Relaxed structures from a DFT study of these cases:
- a single Rh adatom on bare β-Si3N4(0001)
- a 2-atom Rh cluster on bare β-Si3N4(0001)
- a 3-atom Rh cluster on bare β-Si3N4(0001)
- a 4-atom Rh cluster on bare β-Si3N4(0001)
- a 5-atom Rh cluster on bare β-Si3N4(0001)
- a 6-atom Rh cluster on bare β-Si3N4(0001)

They can include metastable forms and reference structures, such as a clean host or a free molecule. Learned potentials proposed many of the starting structures, and made any amorphous part.

A slab (H18N60Rh3Si45, net moment 1 μB), relaxed in rev-vdW-DF2 with the first 60 atoms held:
126
Lattice="13.1581 0 0 -6.5791 11.3953 0 0 0 25.8" pbc="T T F"
H 10.907 0.976 2
H 6.859 1.36 2
H 1.971 1.461 2
H 4.328 4.775 2
H 0.28 5.159 2
H 8.55 5.26 2
H -2.251 8.573 2
H 6.859 8.957 2
H 1.971 9.058 2
H 4.547 1.866 2.36
H -0.658 2.726 2.36
H 9.269 3.005 2.36
H -2.032 5.664 2.36
H 5.922 6.525 2.36
H 2.69 6.803 2.36
H 4.547 9.463 2.36
H -0.657 10.323 2.36
H -3.889 10.601 2.36
N 8.772 0 3.197
Si 10.487 0.212 3.197
Si 7.731 1.379 3.197
Si 1.52 2.207 3.197
N -0.204 2.392 3.197
N 4.609 2.426 3.197
N 8.752 2.779 3.197
N 2.193 3.798 3.197
Si 3.908 4.011 3.197
Si 1.152 5.177 3.197
Si 8.099 6.006 3.197
N -1.97 6.225 3.197
N 6.376 6.19 3.197
N 2.173 6.577 3.197
N -4.386 7.597 3.197
Si -2.672 7.809 3.197
Si 7.731 8.975 3.197
Si 1.52 9.804 3.197
N -0.204 9.989 3.197
N 4.609 10.023 3.197
N -4.406 10.375 3.197
N 4.386 0 4.649
N 10.985 1.02 4.649
N 1.97 1.372 4.649
N 6.782 1.406 4.649
Si 5.059 1.591 4.649
Si -1.152 2.42 4.649
Si 9.251 3.586 4.649
N -2.193 3.798 4.649
N 4.406 4.818 4.649
N 0.203 5.205 4.649
N 8.549 5.171 4.649
Si -1.52 5.39 4.649
Si 5.427 6.218 4.649
Si 2.672 7.384 4.649
N 4.386 7.597 4.649
N -2.173 8.617 4.649
N 1.97 8.969 4.649
N 6.782 9.003 4.649
Si 5.059 9.188 4.649
Si -1.152 10.017 4.649
Si -3.908 11.183 4.649
Si 10.523 0.184 6.1
Si 7.745 1.385 6.082
Si 1.473 2.198 6.089
N -0.253 2.344 6.134
N 4.67 2.452 6.11
N 8.728 2.812 6.118
N 2.2 3.776 6.121
Si 3.918 4.004 6.086
Si 1.158 5.16 6.104
Si 8.095 6.01 6.097
N -1.95 6.199 6.111
N 6.357 6.171 6.127
N 2.174 6.583 6.116
Si -2.621 7.793 6.119
Si 7.738 9.001 6.096
Si 1.48 9.81 6.103
N 4.656 9.991 6.144
N -0.22 10.066 6.092
N -4.43 10.418 6.123
N -4.359 7.618 6.177
N 2.217 11.38 6.154
N 4.319 0.075 7.509
N 6.789 1.292 7.531
N 0.19 5.005 7.52
N 10.906 1.008 7.593
N 1.966 1.434 7.582
Si 5.073 1.626 7.629
N 4.3 4.866 7.578
N 8.649 5.234 7.569
Si -1.536 5.33 7.604
Si 2.655 7.381 7.623
N -1.974 8.59 7.563
N 1.765 8.935 7.608
N 6.837 8.93 7.601
Si -1.171 10.168 7.581
Si -3.944 11.223 7.639
Si -1.18 2.394 7.684
Si 9.197 3.562 7.671
N 10.916 3.77 7.666
Si 5.436 6.209 7.667
N 4.362 7.59 7.67
Si 5.096 9.178 7.693
Rh -0.007 7.577 8.112
Si 7.883 1.372 8.845
Si 3.837 3.774 8.808
Si 8.001 6.194 8.821
Si -5.126 8.999 8.844
Si 3.816 11.348 8.847
Si 1.333 2.372 8.855
N -1.606 6.391 8.943
N 1.763 6.697 8.956
N -0.261 2.408 9.109
N 4.654 2.408 9.064
N 8.69 2.759 9.063
Si 0.976 5.16 9.121
N 6.402 6.23 9.054
N 4.608 9.966 9.096
N -4.292 10.371 9.063
N -0.335 10.405 9.077
Si -2.402 7.89 9.202
Si 1.281 9.756 9.191
N 2.19 3.811 9.293
N -4.242 7.58 9.313
N 2.16 11.336 9.327
Rh 0.737 8.01 10.441
Rh -1.371 9.449 10.499

A slab (H18N60Rh4Si45, net moment 2 μB), relaxed in r2SCAN+rVV10 with the first 60 atoms held:
127
Lattice="13.1581 0 0 -6.5791 11.3953 0 0 0 25.8" pbc="T T F"
H 10.907 0.976 2
H 6.859 1.36 2
H 1.971 1.461 2
H 4.328 4.775 2
H 0.28 5.159 2
H 8.55 5.26 2
H -2.251 8.573 2
H 6.859 8.957 2
H 1.971 9.058 2
H 4.547 1.866 2.36
H -0.658 2.726 2.36
H 9.269 3.005 2.36
H -2.032 5.664 2.36
H 5.922 6.525 2.36
H 2.69 6.803 2.36
H 4.547 9.463 2.36
H -0.657 10.323 2.36
H -3.889 10.601 2.36
N 8.772 0 3.197
Si 10.487 0.212 3.197
Si 7.731 1.379 3.197
Si 1.52 2.207 3.197
N -0.204 2.392 3.197
N 4.609 2.426 3.197
N 8.752 2.779 3.197
N 2.193 3.798 3.197
Si 3.908 4.011 3.197
Si 1.152 5.177 3.197
Si 8.099 6.006 3.197
N -1.97 6.225 3.197
N 6.376 6.19 3.197
N 2.173 6.577 3.197
N -4.386 7.597 3.197
Si -2.672 7.809 3.197
Si 7.731 8.975 3.197
Si 1.52 9.804 3.197
N -0.204 9.989 3.197
N 4.609 10.023 3.197
N -4.406 10.375 3.197
N 4.386 0 4.649
N 10.985 1.02 4.649
N 1.97 1.372 4.649
N 6.782 1.406 4.649
Si 5.059 1.591 4.649
Si -1.152 2.42 4.649
Si 9.251 3.586 4.649
N -2.193 3.798 4.649
N 4.406 4.818 4.649
N 0.203 5.205 4.649
N 8.549 5.171 4.649
Si -1.52 5.39 4.649
Si 5.427 6.218 4.649
Si 2.672 7.384 4.649
N 4.386 7.597 4.649
N -2.173 8.617 4.649
N 1.97 8.969 4.649
N 6.782 9.003 4.649
Si 5.059 9.188 4.649
Si -1.152 10.017 4.649
Si -3.908 11.183 4.649
Si 10.499 0.192 6.073
Si 7.768 1.411 6.073
Si 1.494 2.204 6.077
N -0.225 2.339 6.109
N 4.598 2.411 6.086
N 8.791 2.789 6.09
N 2.178 3.799 6.118
Si 3.9 3.999 6.094
Si 1.163 5.208 6.077
Si 8.065 5.991 6.108
N -1.917 6.215 6.116
N 6.344 6.19 6.112
N 2.15 6.63 6.119
N -4.384 7.592 6.132
Si -2.66 7.768 6.071
Si 7.736 8.987 6.082
Si 1.486 9.806 6.078
N -0.249 9.95 6.127
N 4.649 10.019 6.109
N -4.412 10.412 6.122
N 2.191 11.383 6.117
N 10.885 1.055 7.535
N 6.82 1.435 7.479
Si 5.112 1.622 7.539
N 4.351 4.802 7.536
N 8.545 5.168 7.535
N 2.045 1.434 7.561
Si -1.154 2.4 7.632
Si 9.295 3.597 7.573
N -2.157 3.801 7.565
N 0.254 5.143 7.556
Si -1.476 5.373 7.639
Si 5.361 6.222 7.58
N 4.347 7.62 7.59
N -2.252 8.578 7.572
N 6.788 8.902 7.552
N 1.919 9.032 7.582
Si 5.054 9.198 7.641
Si -1.188 9.939 7.617
Si 2.635 7.422 7.653
Si -3.957 11.183 7.659
N -2.183 11.39 7.697
Si 10.357 0.028 8.777
Si 1.372 2.417 8.783
Si 1.394 5.257 8.811
Si -2.787 7.49 8.799
Si 7.957 8.933 8.785
Si 1.337 10.018 8.833
N -0.212 2.385 9.022
N 4.599 2.406 9.014
N 8.857 2.75 8.996
N 6.294 6.16 9.019
N 4.55 10.031 9.01
N -4.386 10.307 9.024
Si 7.608 1.547 9.062
Si 4.021 4.055 9.091
Si 7.958 5.76 9.082
N -1.93 6.16 9.053
N 2.171 6.638 9.064
N -0.288 10.046 9.092
N 8.703 0.068 9.262
N 2.225 3.824 9.278
N 8.716 7.468 9.264
Rh 5.319 0.458 9.728
Rh 6.15 2.863 10.287
Rh 8.387 4.015 10.452
Rh 5.324 5.249 10.476

A slab (H18N60Rh4Si45, net moment 2 μB), relaxed in r2SCAN+rVV10 with the first 60 atoms held:
127
Lattice="13.1581 0 0 -6.5791 11.3953 0 0 0 25.8" pbc="T T F"
H 10.907 0.976 2
H 6.859 1.36 2
H 1.971 1.461 2
H 4.328 4.775 2
H 0.28 5.159 2
H 8.55 5.26 2
H -2.251 8.573 2
H 6.859 8.957 2
H 1.971 9.058 2
H 4.547 1.866 2.36
H -0.658 2.726 2.36
H 9.269 3.005 2.36
H -2.032 5.664 2.36
H 5.922 6.525 2.36
H 2.69 6.803 2.36
H 4.547 9.463 2.36
H -0.657 10.323 2.36
H -3.889 10.601 2.36
N 8.772 0 3.197
Si 10.487 0.212 3.197
Si 7.731 1.379 3.197
Si 1.52 2.207 3.197
N -0.204 2.392 3.197
N 4.609 2.426 3.197
N 8.752 2.779 3.197
N 2.193 3.798 3.197
Si 3.908 4.011 3.197
Si 1.152 5.177 3.197
Si 8.099 6.006 3.197
N -1.97 6.225 3.197
N 6.376 6.19 3.197
N 2.173 6.577 3.197
N -4.386 7.597 3.197
Si -2.672 7.809 3.197
Si 7.731 8.975 3.197
Si 1.52 9.804 3.197
N -0.204 9.989 3.197
N 4.609 10.023 3.197
N -4.406 10.375 3.197
N 4.386 0 4.649
N 10.985 1.02 4.649
N 1.97 1.372 4.649
N 6.782 1.406 4.649
Si 5.059 1.591 4.649
Si -1.152 2.42 4.649
Si 9.251 3.586 4.649
N -2.193 3.798 4.649
N 4.406 4.818 4.649
N 0.203 5.205 4.649
N 8.549 5.171 4.649
Si -1.52 5.39 4.649
Si 5.427 6.218 4.649
Si 2.672 7.384 4.649
N 4.386 7.597 4.649
N -2.173 8.617 4.649
N 1.97 8.969 4.649
N 6.782 9.003 4.649
Si 5.059 9.188 4.649
Si -1.152 10.017 4.649
Si -3.908 11.183 4.649
Si 10.507 0.182 6.076
Si 7.766 1.399 6.067
Si 1.472 2.213 6.074
N -0.248 2.355 6.126
N 4.603 2.438 6.085
N 8.739 2.815 6.102
N 2.172 3.801 6.127
Si 3.889 4.014 6.072
Si 1.147 5.205 6.102
Si 8.083 5.989 6.088
N 6.355 6.139 6.112
N -1.964 6.197 6.112
N 2.191 6.586 6.105
N 8.766 7.598 6.131
Si -2.664 7.774 6.094
Si 7.745 9.003 6.082
Si 1.505 9.81 6.093
N -0.224 9.987 6.095
N 4.663 10.009 6.116
N -4.413 10.432 6.13
N 2.207 11.386 6.107
N 6.772 1.318 7.442
Si 5.099 1.635 7.543
N 0.203 5.182 7.546
N -2.2 8.612 7.532
N 1.938 8.973 7.533
Si -1.207 10.008 7.516
N 10.897 0.999 7.558
N 2 1.473 7.571
N 10.913 3.755 7.625
N 4.33 4.818 7.568
N 8.632 5.218 7.562
Si -1.545 5.322 7.592
Si 5.443 6.2 7.641
Si 2.722 7.421 7.56
N 4.426 7.597 7.566
N 6.84 8.96 7.572
Si 5.1 9.188 7.645
N 4.372 0.034 7.654
Si -1.208 2.382 7.653
Si 9.179 3.523 7.683
Si -3.963 11.239 7.659
Si 1.3 2.438 8.797
Si 3.807 3.787 8.811
Si 7.988 6.204 8.783
Si -5.15 9.05 8.809
Si 3.763 11.348 8.782
Si 7.65 1.324 8.963
N 4.636 2.392 9.038
N 8.615 2.662 9
Si 1.088 5.388 9.037
N -1.97 6.174 9.032
N 6.397 6.215 9.024
N 2.256 6.624 9.007
N 4.578 9.977 9.032
N -0.26 10.063 9.005
N -0.277 2.413 9.059
Si -2.492 7.811 9.074
Si 1.479 9.657 9.07
N -4.384 10.441 9.07
N 2.125 11.296 9.249
N 2.147 3.87 9.276
N -4.302 7.623 9.265
Rh 5.49 0.374 9.781
Rh -0.543 6.229 10.41
Rh -0.843 8.791 10.364
Rh 1.748 7.865 10.464

A slab (H18N60Rh4Si45, net moment 2 μB), relaxed in r2SCAN+rVV10 with the first 60 atoms held:
127
Lattice="13.1581 0 0 -6.5791 11.3953 0 0 0 25.8" pbc="T T F"
H 10.907 0.976 2
H 6.859 1.36 2
H 1.971 1.461 2
H 4.328 4.775 2
H 0.28 5.159 2
H 8.55 5.26 2
H -2.251 8.573 2
H 6.859 8.957 2
H 1.971 9.058 2
H 4.547 1.866 2.36
H -0.658 2.726 2.36
H 9.269 3.005 2.36
H -2.032 5.664 2.36
H 5.922 6.525 2.36
H 2.69 6.803 2.36
H 4.547 9.463 2.36
H -0.657 10.323 2.36
H -3.889 10.601 2.36
N 8.772 0 3.197
Si 10.487 0.212 3.197
Si 7.731 1.379 3.197
Si 1.52 2.207 3.197
N -0.204 2.392 3.197
N 4.609 2.426 3.197
N 8.752 2.779 3.197
N 2.193 3.798 3.197
Si 3.908 4.011 3.197
Si 1.152 5.177 3.197
Si 8.099 6.006 3.197
N -1.97 6.225 3.197
N 6.376 6.19 3.197
N 2.173 6.577 3.197
N -4.386 7.597 3.197
Si -2.672 7.809 3.197
Si 7.731 8.975 3.197
Si 1.52 9.804 3.197
N -0.204 9.989 3.197
N 4.609 10.023 3.197
N -4.406 10.375 3.197
N 4.386 0 4.649
N 10.985 1.02 4.649
N 1.97 1.372 4.649
N 6.782 1.406 4.649
Si 5.059 1.591 4.649
Si -1.152 2.42 4.649
Si 9.251 3.586 4.649
N -2.193 3.798 4.649
N 4.406 4.818 4.649
N 0.203 5.205 4.649
N 8.549 5.171 4.649
Si -1.52 5.39 4.649
Si 5.427 6.218 4.649
Si 2.672 7.384 4.649
N 4.386 7.597 4.649
N -2.173 8.617 4.649
N 1.97 8.969 4.649
N 6.782 9.003 4.649
Si 5.059 9.188 4.649
Si -1.152 10.017 4.649
Si -3.908 11.183 4.649
Si 10.505 0.18 6.074
Si 7.769 1.4 6.064
Si 1.47 2.212 6.074
N -0.251 2.35 6.128
N 4.604 2.443 6.082
N 8.743 2.815 6.102
N 2.172 3.799 6.124
Si 3.886 4.016 6.07
Si 1.147 5.202 6.104
Si 8.084 5.989 6.088
N 6.355 6.14 6.113
N -1.96 6.197 6.111
N 2.187 6.587 6.108
N 8.767 7.598 6.136
Si -2.661 7.776 6.096
Si 7.744 9.002 6.083
Si 1.501 9.808 6.092
N -0.228 9.99 6.101
N 4.662 10.008 6.116
N -4.415 10.428 6.128
N 2.206 11.382 6.106
N 6.774 1.325 7.433
Si 5.104 1.644 7.538
N 0.209 5.164 7.547
N -2.196 8.618 7.533
N 1.924 8.969 7.538
Si -1.216 10.025 7.524
N 4.365 0.048 7.647
N 10.885 0.997 7.559
N 1.997 1.465 7.567
N 10.917 3.755 7.635
N 4.321 4.824 7.566
N 8.64 5.221 7.564
Si -1.53 5.314 7.578
Si 5.437 6.202 7.641
Si 2.706 7.411 7.574
N 4.413 7.595 7.574
N 6.835 8.961 7.575
Si 5.091 9.186 7.648
Si -1.209 2.372 7.658
Si 9.182 3.522 7.685
Si -3.962 11.237 7.654
Si 1.298 2.417 8.8
Si 3.802 3.792 8.809
Si 7.986 6.2 8.783
Si -5.151 9.042 8.808
Si 3.743 11.342 8.777
Si 7.635 1.339 8.965
N 4.654 2.414 9.036
N 8.613 2.669 9.001
N -1.924 6.211 9.004
N 6.396 6.219 9.021
N 2.241 6.604 9.024
Si 1.417 9.676 9.05
N 4.563 9.975 9.032
N -0.299 10.095 9.029
N -0.278 2.38 9.06
Si 1.071 5.339 9.065
Si -2.494 7.828 9.074
N -4.372 10.428 9.066
N 2.101 11.295 9.239
N 2.149 3.841 9.275
N -4.298 7.617 9.27
Rh 5.483 0.478 9.78
Rh -0.535 6.385 10.368
Rh 1.521 7.837 10.403
Rh -1.11 9.043 10.465

A slab (H18N60Rh4Si45, net moment 2 μB), relaxed in r2SCAN+rVV10 with the first 60 atoms held:
127
Lattice="13.1581 0 0 -6.5791 11.3953 0 0 0 25.8" pbc="T T F"
H 10.907 0.976 2
H 6.859 1.36 2
H 1.971 1.461 2
H 4.328 4.775 2
H 0.28 5.159 2
H 8.55 5.26 2
H -2.251 8.573 2
H 6.859 8.957 2
H 1.971 9.058 2
H 4.547 1.866 2.36
H -0.658 2.726 2.36
H 9.269 3.005 2.36
H -2.032 5.664 2.36
H 5.922 6.525 2.36
H 2.69 6.803 2.36
H 4.547 9.463 2.36
H -0.657 10.323 2.36
H -3.889 10.601 2.36
N 8.772 0 3.197
Si 10.487 0.212 3.197
Si 7.731 1.379 3.197
Si 1.52 2.207 3.197
N -0.204 2.392 3.197
N 4.609 2.426 3.197
N 8.752 2.779 3.197
N 2.193 3.798 3.197
Si 3.908 4.011 3.197
Si 1.152 5.177 3.197
Si 8.099 6.006 3.197
N -1.97 6.225 3.197
N 6.376 6.19 3.197
N 2.173 6.577 3.197
N -4.386 7.597 3.197
Si -2.672 7.809 3.197
Si 7.731 8.975 3.197
Si 1.52 9.804 3.197
N -0.204 9.989 3.197
N 4.609 10.023 3.197
N -4.406 10.375 3.197
N 4.386 0 4.649
N 10.985 1.02 4.649
N 1.97 1.372 4.649
N 6.782 1.406 4.649
Si 5.059 1.591 4.649
Si -1.152 2.42 4.649
Si 9.251 3.586 4.649
N -2.193 3.798 4.649
N 4.406 4.818 4.649
N 0.203 5.205 4.649
N 8.549 5.171 4.649
Si -1.52 5.39 4.649
Si 5.427 6.218 4.649
Si 2.672 7.384 4.649
N 4.386 7.597 4.649
N -2.173 8.617 4.649
N 1.97 8.969 4.649
N 6.782 9.003 4.649
Si 5.059 9.188 4.649
Si -1.152 10.017 4.649
Si -3.908 11.183 4.649
Si 10.491 0.197 6.073
Si 7.745 1.393 6.1
Si 1.499 2.203 6.075
N -0.224 2.347 6.111
N 4.618 2.402 6.105
N 8.765 2.793 6.097
N 2.183 3.803 6.125
Si 3.915 3.981 6.08
Si 1.17 5.214 6.077
Si 8.076 6.006 6.099
N -1.91 6.22 6.12
N 6.359 6.2 6.092
N 2.158 6.632 6.124
N -4.38 7.596 6.124
Si -2.654 7.782 6.078
Si 7.74 8.993 6.075
Si 1.474 9.793 6.085
N -0.25 9.943 6.128
N 4.655 10.032 6.104
N -4.428 10.413 6.11
N 2.186 11.378 6.129
N 10.876 1.063 7.543
N 6.811 1.378 7.544
Si 9.299 3.631 7.546
N 4.374 4.826 7.495
N 8.52 5.189 7.548
Si 5.378 6.248 7.532
N 6.789 8.907 7.541
N 2.053 1.431 7.551
Si 5.087 1.546 7.571
Si -1.157 2.405 7.628
N -2.151 3.817 7.555
N 0.276 5.191 7.584
Si -1.47 5.394 7.647
Si 2.674 7.433 7.64
N 4.371 7.638 7.562
N -2.272 8.591 7.574
N 1.971 9.032 7.584
Si 5.067 9.22 7.629
Si -3.925 11.174 7.641
N -2.206 11.379 7.613
Si -1.193 9.971 7.662
Si 10.345 0.021 8.778
Si 1.373 2.382 8.773
Si 1.454 5.222 8.805
Si -2.791 7.519 8.8
Si 7.948 8.968 8.779
Si 1.3 10.024 8.809
N -0.21 2.411 9.019
N 4.757 2.474 8.991
N 8.885 2.778 8.979
Si 4.046 4.032 9.006
N 6.273 6.217 8.994
N 4.563 10.038 9.01
N -4.41 10.341 9.018
Si 7.655 1.58 9.069
Si 7.939 5.837 9.089
N -1.975 6.157 9.059
N 2.357 6.544 9.068
N -0.279 9.966 9.067
N 8.693 0.074 9.281
N 2.268 3.773 9.254
N 8.705 7.499 9.268
Rh 6.15 2.992 10.292
Rh 4.899 5.688 10.325
Rh 8.461 4.078 10.399
Rh 6.611 4.786 11.845

A slab (H18N60Rh4Si45, net moment 2 μB), relaxed in PBEsol with the first 60 atoms held:
127
Lattice="13.1581 0 0 -6.5791 11.3953 0 0 0 25.8" pbc="T T F"
H 10.907 0.976 2
H 6.859 1.36 2
H 1.971 1.461 2
H 4.328 4.775 2
H 0.28 5.159 2
H 8.55 5.26 2
H -2.251 8.573 2
H 6.859 8.957 2
H 1.971 9.058 2
H 4.547 1.866 2.36
H -0.658 2.726 2.36
H 9.269 3.005 2.36
H -2.032 5.664 2.36
H 5.922 6.525 2.36
H 2.69 6.803 2.36
H 4.547 9.463 2.36
H -0.657 10.323 2.36
H -3.889 10.601 2.36
N 8.772 0 3.197
Si 10.487 0.212 3.197
Si 7.731 1.379 3.197
Si 1.52 2.207 3.197
N -0.204 2.392 3.197
N 4.609 2.426 3.197
N 8.752 2.779 3.197
N 2.193 3.798 3.197
Si 3.908 4.011 3.197
Si 1.152 5.177 3.197
Si 8.099 6.006 3.197
N -1.97 6.225 3.197
N 6.376 6.19 3.197
N 2.173 6.577 3.197
N -4.386 7.597 3.197
Si -2.672 7.809 3.197
Si 7.731 8.975 3.197
Si 1.52 9.804 3.197
N -0.204 9.989 3.197
N 4.609 10.023 3.197
N -4.406 10.375 3.197
N 4.386 0 4.649
N 10.985 1.02 4.649
N 1.97 1.372 4.649
N 6.782 1.406 4.649
Si 5.059 1.591 4.649
Si -1.152 2.42 4.649
Si 9.251 3.586 4.649
N -2.193 3.798 4.649
N 4.406 4.818 4.649
N 0.203 5.205 4.649
N 8.549 5.171 4.649
Si -1.52 5.39 4.649
Si 5.427 6.218 4.649
Si 2.672 7.384 4.649
N 4.386 7.597 4.649
N -2.173 8.617 4.649
N 1.97 8.969 4.649
N 6.782 9.003 4.649
Si 5.059 9.188 4.649
Si -1.152 10.017 4.649
Si -3.908 11.183 4.649
Si 10.511 0.185 6.085
Si 7.769 1.397 6.07
Si 1.475 2.212 6.082
N -0.249 2.355 6.134
N 4.602 2.44 6.09
N 8.74 2.817 6.108
N 2.171 3.803 6.139
Si 3.889 4.02 6.083
Si 1.141 5.204 6.112
Si 8.088 5.984 6.097
N 6.357 6.133 6.117
N -1.962 6.198 6.119
N 2.191 6.584 6.113
N 8.763 7.597 6.146
Si -2.664 7.778 6.102
Si 7.739 9.001 6.092
Si 1.509 9.807 6.102
N -0.222 9.989 6.095
N 4.663 10.009 6.121
N -4.419 10.433 6.136
N 2.211 11.385 6.118
N 6.77 1.318 7.444
Si 5.096 1.634 7.549
N -2.202 8.619 7.541
Si -1.206 10.014 7.517
N 10.899 1.005 7.572
N 2.003 1.475 7.582
N 10.912 3.758 7.643
N 4.34 4.812 7.587
N 0.2 5.18 7.564
N 8.644 5.213 7.573
Si -1.552 5.332 7.61
Si 2.722 7.418 7.572
N 4.428 7.594 7.57
N 1.929 8.968 7.55
N 6.832 8.963 7.585
N 4.36 0.035 7.665
Si -1.2 2.388 7.667
Si 9.178 3.51 7.697
Si 5.455 6.201 7.654
Si 5.088 9.192 7.656
Si -3.978 11.231 7.671
Si 1.301 2.451 8.807
Si 3.813 3.776 8.835
Si 7.999 6.214 8.792
Si -5.149 9.045 8.822
Si 3.742 11.352 8.794
Si 7.628 1.313 8.982
N 8.616 2.646 9.02
N 6.402 6.227 9.048
N 2.274 6.627 9.04
N -0.263 10.107 9.007
N -0.281 2.423 9.089
N 4.649 2.37 9.074
Si 1.085 5.393 9.063
N -1.962 6.186 9.066
Si -2.481 7.845 9.108
Si 1.475 9.644 9.102
N 4.55 9.967 9.053
N -4.389 10.447 9.098
N 2.152 3.875 9.309
N -4.292 7.627 9.298
N 2.109 11.293 9.292
Rh 5.45 0.378 9.753
Rh -0.794 8.816 10.347
Rh -0.529 6.296 10.404
Rh 1.758 7.843 10.479

A slab (H18N60Rh4Si45, net moment 2 μB), relaxed in rev-vdW-DF2 with the first 60 atoms held:
127
Lattice="13.1581 0 0 -6.5791 11.3953 0 0 0 25.8" pbc="T T F"
H 10.907 0.976 2
H 6.859 1.36 2
H 1.971 1.461 2
H 4.328 4.775 2
H 0.28 5.159 2
H 8.55 5.26 2
H -2.251 8.573 2
H 6.859 8.957 2
H 1.971 9.058 2
H 4.547 1.866 2.36
H -0.658 2.726 2.36
H 9.269 3.005 2.36
H -2.032 5.664 2.36
H 5.922 6.525 2.36
H 2.69 6.803 2.36
H 4.547 9.463 2.36
H -0.657 10.323 2.36
H -3.889 10.601 2.36
N 8.772 0 3.197
Si 10.487 0.212 3.197
Si 7.731 1.379 3.197
Si 1.52 2.207 3.197
N -0.204 2.392 3.197
N 4.609 2.426 3.197
N 8.752 2.779 3.197
N 2.193 3.798 3.197
Si 3.908 4.011 3.197
Si 1.152 5.177 3.197
Si 8.099 6.006 3.197
N -1.97 6.225 3.197
N 6.376 6.19 3.197
N 2.173 6.577 3.197
N -4.386 7.597 3.197
Si -2.672 7.809 3.197
Si 7.731 8.975 3.197
Si 1.52 9.804 3.197
N -0.204 9.989 3.197
N 4.609 10.023 3.197
N -4.406 10.375 3.197
N 4.386 0 4.649
N 10.985 1.02 4.649
N 1.97 1.372 4.649
N 6.782 1.406 4.649
Si 5.059 1.591 4.649
Si -1.152 2.42 4.649
Si 9.251 3.586 4.649
N -2.193 3.798 4.649
N 4.406 4.818 4.649
N 0.203 5.205 4.649
N 8.549 5.171 4.649
Si -1.52 5.39 4.649
Si 5.427 6.218 4.649
Si 2.672 7.384 4.649
N 4.386 7.597 4.649
N -2.173 8.617 4.649
N 1.97 8.969 4.649
N 6.782 9.003 4.649
Si 5.059 9.188 4.649
Si -1.152 10.017 4.649
Si -3.908 11.183 4.649
Si 10.51 0.185 6.09
Si 7.764 1.398 6.079
Si 1.475 2.211 6.088
N -0.249 2.355 6.138
N 4.604 2.436 6.097
N 8.739 2.818 6.115
N 2.171 3.803 6.141
Si 3.89 4.018 6.087
Si 1.14 5.205 6.117
Si 8.087 5.986 6.102
N 6.355 6.136 6.124
N -1.959 6.197 6.125
N 2.189 6.588 6.118
N 8.767 7.598 6.145
Si -2.66 7.779 6.109
Si 7.741 9.002 6.097
Si 1.508 9.805 6.109
N -0.225 9.987 6.104
N 4.664 10.008 6.127
N -4.415 10.434 6.141
N 2.209 11.385 6.122
N 6.777 1.314 7.467
Si -1.2 10.008 7.537
N 10.9 1.001 7.581
N 2.001 1.474 7.592
Si 5.101 1.637 7.564
N 10.914 3.758 7.645
N 4.333 4.813 7.593
N 0.205 5.185 7.576
N 8.637 5.22 7.584
Si -1.548 5.332 7.619
Si 2.717 7.417 7.584
N 4.426 7.596 7.582
N -2.2 8.612 7.559
N 1.93 8.972 7.564
N 6.837 8.961 7.593
N 4.366 0.034 7.677
Si -1.2 2.385 7.675
Si 9.178 3.521 7.706
Si 5.449 6.198 7.663
Si 5.096 9.192 7.666
Si -3.975 11.233 7.681
Si 1.305 2.428 8.843
Si 7.992 6.194 8.829
Si 3.767 11.36 8.828
Si 3.822 3.795 8.865
Si -5.165 9.049 8.855
Si 7.64 1.329 9.009
N 8.623 2.668 9.043
N -0.259 10.087 9.038
N -0.284 2.421 9.103
N 4.646 2.378 9.083
Si 1.082 5.387 9.084
N -1.97 6.176 9.079
N 6.39 6.219 9.067
N 2.271 6.62 9.052
Si -2.489 7.83 9.125
Si 1.486 9.651 9.12
N 4.57 9.967 9.072
N -4.387 10.447 9.112
N 2.152 3.867 9.326
N -4.304 7.624 9.314
N 2.124 11.302 9.301
Rh 5.467 0.381 9.818
Rh -0.818 8.8 10.402
Rh -0.542 6.238 10.463
Rh 1.782 7.857 10.516
